Relaxed surfaces of NaGdTiO4 (Pbcm)

Miller indices refer to the conventional cell with roughly a = 12.7 Å, b = 5.4 Å, c = 5.3 Å. A slab's termination, or an adsorbate's site, needn't be the most stable one. Unless it was free, the lattice is the bulk crystal's, which may come from another functional.

A (011) slab (8 Gd, 8 Na, 32 O and 8 Ti atoms), relaxed in r2SCAN+U with the first 28 atoms held:
56
Lattice="7.5111 0 0 0 12.5803 0 0 0 21.4531" pbc="T T F"
O 2.538 7.128 8.318
O 6.363 11.377 8.386
Na 2.763 1.063 8.539
Na 6.517 1.063 8.537
O 4.64 3.233 8.538
O 0.885 3.557 8.538
Gd 6.439 4.945 8.461
O 4.64 9.023 8.538
O 0.885 9.348 8.538
Ti 6.49 9.642 8.511
Gd 2.841 4.945 8.615
Ti 2.79 9.642 8.565
O 2.917 11.377 8.69
O 6.743 7.128 8.758
O 4.452 5.452 10.195
O 0.766 1.203 10.263
Gd 0.842 7.635 10.338
Ti 0.893 2.938 10.388
Ti 4.704 2.938 10.443
O 2.799 3.233 10.415
O 6.554 3.557 10.415
O 2.799 9.023 10.415
O 6.554 9.348 10.415
Na 0.92 11.517 10.415
Na 4.677 11.517 10.416
Gd 4.755 7.635 10.493
O 4.831 1.203 10.567
O 1.146 5.452 10.636
O 6.442 3.283 6.461
O 2.763 3.418 6.466
Ti 4.599 2.863 6.719
Ti 0.872 3.078 6.74
O 6.444 8.929 6.672
O 2.792 9.203 6.654
O 4.527 1.145 6.797
Gd 4.508 7.669 6.825
O 0.643 5.431 6.858
Gd 0.81 7.545 6.946
Na 4.554 11.508 6.871
O 0.908 1.343 6.958
Na 0.904 11.634 7.023
O 4.643 5.57 7.192
O 6.55 7.011 11.764
Na 2.779 0.946 11.929
Gd 2.873 5.035 12.005
O 2.775 11.238 11.996
Na 6.641 1.074 12.082
Gd 6.686 4.913 12.127
O 3.039 7.15 12.096
Ti 2.812 9.502 12.213
Ti 6.596 9.719 12.234
O 6.667 11.437 12.157
O 0.891 3.378 12.299
O 4.75 3.653 12.281
O 0.92 9.163 12.488
O 4.752 9.299 12.493

A (011) slab with H added as an adsorbate (8 Gd, 1 H, 8 Na, 32 O and 8 Ti atoms, net moment 1 μB), relaxed in r2SCAN+U with the first 14 atoms held:
57
Lattice="7.5111 0 0 0 12.5803 0 0 0 21.4531" pbc="T T F"
O 6.442 3.283 6.46
O 2.763 3.418 6.465
Ti 4.599 2.863 6.719
Ti 0.872 3.078 6.739
O 6.444 8.929 6.672
O 2.792 9.203 6.654
O 4.527 1.145 6.796
Gd 4.508 7.669 6.824
O 0.643 5.431 6.858
Gd 0.81 7.545 6.946
Na 4.554 11.508 6.87
O 0.908 1.343 6.957
Na 0.904 11.634 7.023
O 4.643 5.57 7.192
Gd 6.455 4.923 8.348
O 2.562 7.203 8.344
O 6.39 11.35 8.329
Na 6.5 1.126 8.458
Na 2.732 1.162 8.471
O 4.639 3.222 8.538
Gd 2.8 4.951 8.513
Ti 2.744 9.588 8.501
Ti 6.476 9.601 8.464
O 0.904 3.437 8.553
O 4.625 9.012 8.624
O 0.853 9.346 8.607
O 2.842 11.346 8.565
O 6.753 7.175 8.754
O 4.347 5.431 10.272
O 6.531 3.64 10.363
Na 0.822 11.493 10.439
Na 4.717 11.536 10.398
O 0.759 1.178 10.527
Ti 0.886 2.957 10.473
Ti 4.71 2.962 10.5
O 2.824 3.133 10.488
O 1.252 5.47 10.509
Gd 0.779 7.619 10.47
O 2.77 9.015 10.467
O 6.462 9.392 10.458
O 4.857 1.208 10.633
Gd 4.737 7.576 10.579
Na 2.774 1.007 11.815
O 6.529 7.047 11.847
O 2.76 11.366 11.925
Na 6.595 1.015 12.138
Gd 2.809 4.8 12.062
Gd 6.624 4.868 12.167
Ti 2.76 9.676 12.188
Ti 6.525 9.679 12.276
O 6.561 11.38 12.295
O 4.755 3.655 12.403
O 0.899 3.612 12.485
O 3.142 7.024 12.467
O 0.911 9.2 12.488
O 4.635 9.241 12.583
H 3.726 7.433 13.118

A (011) slab with H added as an adsorbate (8 Gd, 1 H, 8 Na, 32 O and 8 Ti atoms, net moment 1 μB), relaxed in r2SCAN+U with the first 14 atoms held:
57
Lattice="7.5111 0 0 0 12.5803 0 0 0 21.4531" pbc="T T F"
O 6.442 3.283 6.46
O 2.763 3.418 6.465
Ti 4.599 2.863 6.719
Ti 0.872 3.078 6.739
O 6.444 8.929 6.672
O 2.792 9.203 6.654
O 4.527 1.145 6.796
Gd 4.508 7.669 6.824
O 0.643 5.431 6.858
Gd 0.81 7.545 6.946
Na 4.554 11.508 6.87
O 0.908 1.343 6.957
Na 0.904 11.634 7.023
O 4.643 5.57 7.192
Gd 6.458 4.967 8.341
O 2.568 7.184 8.325
O 6.399 11.364 8.297
Na 6.48 1.078 8.45
Na 2.753 1.112 8.477
O 4.633 3.228 8.535
Gd 2.799 4.993 8.502
Ti 2.748 9.579 8.55
Ti 6.476 9.616 8.459
O 0.91 3.444 8.562
O 4.631 9.002 8.612
O 0.847 9.33 8.581
O 2.838 11.348 8.586
O 6.768 7.151 8.72
O 6.544 3.605 10.339
O 4.325 5.416 10.303
O 6.469 9.355 10.425
O 0.724 1.226 10.482
Ti 4.7 2.948 10.476
Ti 0.885 2.961 10.472
O 2.79 3.1 10.451
O 1.256 5.47 10.52
Gd 0.761 7.681 10.469
O 2.754 8.979 10.461
Na 0.869 11.5 10.495
Na 4.636 11.513 10.503
O 4.853 1.219 10.58
Gd 4.711 7.667 10.623
O 6.53 6.958 11.804
Na 2.777 1.059 11.912
Gd 2.828 4.873 12.009
O 2.745 11.474 11.984
Na 6.57 1.043 12.14
Gd 6.589 4.881 12.133
O 6.537 11.456 12.197
O 4.73 3.575 12.333
Ti 6.503 9.736 12.26
Ti 2.673 9.752 12.306
O 0.878 3.506 12.352
O 0.804 9.147 12.484
O 4.722 9.194 12.529
O 3.264 6.948 12.612
H 3.832 7.554 13.116

A (011) slab with H added as an adsorbate (8 Gd, 1 H, 8 Na, 32 O and 8 Ti atoms, net moment 1 μB), relaxed in r2SCAN+U with the first 14 atoms held:
57
Lattice="7.5111 0 0 0 12.5803 0 0 0 21.4531" pbc="T T F"
O 6.442 3.283 6.46
O 2.763 3.418 6.465
Ti 4.599 2.863 6.719
Ti 0.872 3.078 6.739
O 6.444 8.929 6.672
O 2.792 9.203 6.654
O 4.527 1.145 6.796
Gd 4.508 7.669 6.824
O 0.643 5.431 6.858
Gd 0.81 7.545 6.946
Na 4.554 11.508 6.87
O 0.908 1.343 6.957
Na 0.904 11.634 7.023
O 4.643 5.57 7.192
Na 6.489 1.144 8.368
Gd 2.798 4.914 8.39
O 6.352 11.311 8.389
Na 2.728 1.151 8.542
O 4.574 3.22 8.534
O 0.863 3.441 8.548
Gd 6.466 4.962 8.48
Ti 6.472 9.553 8.48
Ti 2.74 9.664 8.485
O 2.849 11.413 8.492
O 2.508 7.178 8.553
O 6.814 7.223 8.635
O 4.597 8.991 8.615
O 0.865 9.403 8.593
O 4.827 5.434 10.254
O 6.432 3.193 10.45
O 2.731 3.608 10.36
Gd 0.911 7.633 10.449
Na 4.533 11.56 10.419
O 0.975 1.181 10.548
Ti 0.861 2.961 10.477
Ti 4.55 2.978 10.505
O 6.461 9.151 10.467
O 2.77 9.321 10.452
Na 0.942 11.503 10.462
O 0.617 5.443 10.556
Gd 4.556 7.589 10.574
O 4.428 1.226 10.662
O 2.744 7.067 11.837
Na 6.494 1.06 11.856
O 6.496 11.43 11.991
Na 2.665 0.996 12.138
Gd 6.467 4.788 12.059
Gd 2.612 4.895 12.132
Ti 6.494 9.734 12.202
O 2.717 11.344 12.241
Ti 2.731 9.637 12.265
O 4.515 3.678 12.397
O 6.202 7.041 12.354
O 0.829 3.597 12.51
O 0.825 9.214 12.489
O 4.637 9.229 12.592
H 5.652 7.458 13.033

A (011) slab with H added as an adsorbate (8 Gd, 1 H, 8 Na, 32 O and 8 Ti atoms, net moment 1 μB), relaxed in r2SCAN+U with the first 14 atoms held:
57
Lattice="7.5111 0 0 0 12.5803 0 0 0 21.4531" pbc="T T F"
O 6.442 3.283 6.46
O 2.763 3.418 6.465
Ti 4.599 2.863 6.719
Ti 0.872 3.078 6.739
O 6.444 8.929 6.672
O 2.792 9.203 6.654
O 4.527 1.145 6.796
Gd 4.508 7.669 6.824
O 0.643 5.431 6.858
Gd 0.81 7.545 6.946
Na 4.554 11.508 6.87
O 0.908 1.343 6.957
Na 0.904 11.634 7.023
O 4.643 5.57 7.192
Na 6.469 1.085 8.369
Gd 2.788 4.948 8.368
O 6.364 11.316 8.427
Na 2.749 1.11 8.542
O 4.567 3.231 8.531
Gd 6.466 4.998 8.465
O 2.511 7.147 8.519
Ti 6.471 9.545 8.54
Ti 2.742 9.676 8.487
O 2.838 11.426 8.469
O 0.86 3.449 8.557
O 6.817 7.197 8.627
O 4.589 8.979 8.606
O 0.876 9.375 8.571
O 2.705 3.565 10.336
O 4.88 5.417 10.31
O 6.46 3.15 10.402
O 2.762 9.289 10.424
O 0.989 1.213 10.472
Ti 0.845 2.949 10.473
Ti 4.552 2.957 10.484
Gd 0.926 7.691 10.453
O 6.478 9.124 10.455
Na 0.866 11.488 10.488
Na 4.611 11.52 10.507
O 4.424 1.228 10.605
O 0.61 5.432 10.588
Gd 4.579 7.678 10.614
O 2.745 6.975 11.778
Na 6.482 1.083 11.943
Gd 6.429 4.86 11.992
O 6.51 11.502 12.032
Na 2.67 1.016 12.126
Gd 2.62 4.904 12.089
O 2.718 11.423 12.162
O 4.527 3.595 12.329
Ti 2.746 9.703 12.253
Ti 6.572 9.777 12.32
O 0.83 3.456 12.356
O 6.16 7.025 12.47
O 0.921 9.153 12.481
O 4.538 9.181 12.538
H 5.566 7.531 13.052

A (011) slab with H added as an adsorbate (8 Gd, 1 H, 8 Na, 32 O and 8 Ti atoms, net moment 1 μB), relaxed in r2SCAN+U with the first 14 atoms held:
57
Lattice="7.5111 0 0 0 12.5803 0 0 0 21.4531" pbc="T T F"
O 6.442 3.283 6.46
O 2.763 3.418 6.465
Ti 4.599 2.863 6.719
Ti 0.872 3.078 6.739
O 6.444 8.929 6.672
O 2.792 9.203 6.654
O 4.527 1.145 6.796
Gd 4.508 7.669 6.824
O 0.643 5.431 6.858
Gd 0.81 7.545 6.946
Na 4.554 11.508 6.87
O 0.908 1.343 6.957
Na 0.904 11.634 7.023
O 4.643 5.57 7.192
O 6.392 11.364 8.291
Na 6.483 1.094 8.401
Gd 6.466 4.967 8.373
O 2.553 7.188 8.41
Na 2.74 1.145 8.468
O 4.618 3.204 8.541
Gd 2.796 4.965 8.469
Ti 2.739 9.645 8.524
Ti 6.48 9.614 8.455
O 2.831 11.414 8.525
O 0.893 3.42 8.554
O 4.622 9.027 8.609
O 0.854 9.357 8.567
O 6.769 7.175 8.691
O 6.51 3.472 10.339
O 4.395 5.42 10.266
O 2.768 3.211 10.404
O 1.062 5.391 10.441
O 2.748 9.297 10.44
O 6.482 9.407 10.436
O 0.817 1.203 10.536
Ti 4.649 2.934 10.512
Ti 0.882 2.959 10.488
Gd 0.837 7.647 10.485
Na 0.958 11.394 10.473
Na 4.585 11.413 10.484
Gd 4.654 7.661 10.579
O 4.709 1.183 10.684
O 6.483 7.013 11.771
Gd 2.772 5.01 11.934
Na 2.743 1.028 11.991
Gd 6.57 4.912 12.038
O 2.81 7.183 11.994
Na 6.562 0.999 12.075
O 0.873 3.548 12.343
O 4.679 3.655 12.316
Ti 6.543 9.697 12.261
O 6.67 11.417 12.304
Ti 2.762 9.311 12.398
O 2.462 11.398 12.446
O 0.792 9.088 12.545
O 4.701 9.251 12.564
H 1.618 11.45 12.915

A (011) slab with H added as an adsorbate (8 Gd, 1 H, 8 Na, 32 O and 8 Ti atoms, net moment 1 μB), relaxed in r2SCAN+U with the first 14 atoms held:
57
Lattice="7.5111 0 0 0 12.5803 0 0 0 21.4531" pbc="T T F"
O 6.442 3.283 6.46
O 2.763 3.418 6.465
Ti 4.599 2.863 6.719
Ti 0.872 3.078 6.739
O 6.444 8.929 6.672
O 2.792 9.203 6.654
O 4.527 1.145 6.796
Gd 4.508 7.669 6.824
O 0.643 5.431 6.858
Gd 0.81 7.545 6.946
Na 4.554 11.508 6.87
O 0.908 1.343 6.957
Na 0.904 11.634 7.023
O 4.643 5.57 7.192
O 6.377 11.361 8.308
Na 6.491 1.102 8.398
Gd 6.467 4.968 8.374
O 2.551 7.188 8.408
Na 2.74 1.147 8.47
O 4.62 3.206 8.539
Gd 2.794 4.966 8.469
Ti 2.741 9.645 8.527
Ti 6.482 9.607 8.455
O 2.838 11.415 8.522
O 0.892 3.418 8.553
O 4.62 9.024 8.611
O 0.852 9.363 8.563
O 6.77 7.178 8.687
O 6.512 3.474 10.338
O 4.391 5.42 10.264
O 2.769 3.208 10.404
O 1.064 5.387 10.437
O 2.738 9.296 10.441
O 6.475 9.397 10.435
Na 4.697 11.439 10.392
O 0.817 1.202 10.537
Ti 4.652 2.936 10.51
Ti 0.885 2.959 10.49
Gd 0.835 7.644 10.489
Na 0.973 11.393 10.501
Gd 4.649 7.66 10.583
O 4.718 1.186 10.677
O 6.481 7.007 11.769
Gd 2.771 5.009 11.933
Na 2.757 1.001 11.98
Gd 6.569 4.909 12.042
O 2.801 7.181 11.989
Na 6.566 1.007 12.082
O 0.872 3.549 12.343
O 4.679 3.653 12.315
Ti 6.533 9.697 12.26
O 6.648 11.42 12.282
Ti 2.759 9.316 12.398
O 0.784 9.093 12.546
O 2.449 11.392 12.477
O 4.696 9.239 12.567
H 1.625 11.44 12.978

A (011) slab with H added as an adsorbate (8 Gd, 1 H, 8 Na, 32 O and 8 Ti atoms, net moment 1 μB), relaxed in r2SCAN+U with the first 14 atoms held:
57
Lattice="7.5111 0 0 0 12.5803 0 0 0 21.4531" pbc="T T F"
O 6.442 3.283 6.46
O 2.763 3.418 6.465
Ti 4.599 2.863 6.719
Ti 0.872 3.078 6.739
O 6.444 8.929 6.672
O 2.792 9.203 6.654
O 4.527 1.145 6.796
Gd 4.508 7.669 6.824
O 0.643 5.431 6.858
Gd 0.81 7.545 6.946
Na 4.554 11.508 6.87
O 0.908 1.343 6.957
Na 0.904 11.634 7.023
O 4.643 5.57 7.192
O 6.388 11.365 8.317
Na 6.482 1.102 8.385
Gd 2.804 4.947 8.449
Gd 6.469 4.971 8.393
Na 2.733 1.149 8.472
O 4.593 3.203 8.537
O 2.553 7.175 8.452
Ti 6.477 9.607 8.509
Ti 2.735 9.672 8.476
O 2.841 11.429 8.477
O 0.898 3.418 8.553
O 4.601 9.031 8.6
O 0.867 9.362 8.566
O 6.775 7.184 8.682
O 6.497 3.389 10.32
O 4.578 5.41 10.28
O 2.753 3.289 10.387
O 2.762 9.328 10.427
O 6.472 9.435 10.441
Na 4.561 11.422 10.411
Ti 4.639 2.927 10.518
Ti 0.856 2.953 10.501
O 0.913 5.389 10.451
Gd 0.881 7.656 10.476
Na 0.761 11.382 10.539
O 0.814 1.195 10.567
Gd 4.62 7.668 10.565
O 4.672 1.175 10.693
O 2.795 7.084 11.823
Gd 6.528 4.989 11.935
O 6.484 7.172 11.887
Na 2.709 0.969 11.992
Gd 2.74 4.971 11.953
Na 6.511 0.991 12.103
O 2.632 11.368 12.23
O 0.83 3.568 12.335
O 4.666 3.652 12.309
Ti 2.722 9.637 12.252
Ti 6.491 9.346 12.399
O 0.938 9.094 12.54
O 4.569 9.223 12.576
O 6.823 11.393 12.58
H 0.142 11.412 13.076

A (011) slab (8 Gd, 8 Na, 32 O and 8 Ti atoms), relaxed in r2SCAN+U with the first 14 atoms held:
56
Lattice="7.5111 0 0 0 12.5803 0 0 0 21.4531" pbc="T T F"
O 6.442 3.283 6.46
O 2.763 3.418 6.465
Ti 4.599 2.863 6.719
Ti 0.872 3.078 6.739
O 6.444 8.929 6.672
O 2.792 9.203 6.654
O 4.527 1.145 6.796
Gd 4.508 7.669 6.824
O 0.643 5.431 6.858
Gd 0.81 7.545 6.946
Na 4.554 11.508 6.87
O 0.908 1.343 6.957
Na 0.904 11.634 7.023
O 4.643 5.57 7.192
O 6.389 11.356 8.313
Na 6.481 1.105 8.408
Gd 6.47 4.97 8.382
O 2.554 7.188 8.413
Na 2.744 1.152 8.476
O 4.609 3.21 8.537
Gd 2.798 4.96 8.467
Ti 6.479 9.603 8.464
Ti 2.739 9.658 8.484
O 2.831 11.418 8.493
O 0.894 3.417 8.552
O 4.611 9.024 8.611
O 0.859 9.368 8.569
O 6.779 7.181 8.68
O 6.507 3.461 10.333
O 4.445 5.41 10.275
O 2.759 3.241 10.401
O 1.013 5.379 10.441
O 2.748 9.289 10.429
O 6.475 9.377 10.436
Ti 0.874 2.966 10.497
Ti 4.645 2.953 10.516
Gd 0.85 7.635 10.512
Na 0.874 11.452 10.517
Na 4.63 11.487 10.499
O 0.809 1.208 10.557
Gd 4.635 7.646 10.608
O 4.705 1.209 10.677
O 6.498 7.057 11.822
O 2.776 7.142 11.923
Na 2.735 0.979 11.988
Gd 6.559 4.931 12.02
Gd 2.756 4.998 11.951
Na 6.545 1.014 12.103
Ti 2.739 9.619 12.239
Ti 6.504 9.688 12.249
O 2.731 11.344 12.168
O 6.521 11.403 12.228
O 0.854 3.556 12.348
O 4.676 3.662 12.323
O 0.852 9.21 12.499
O 4.636 9.224 12.522
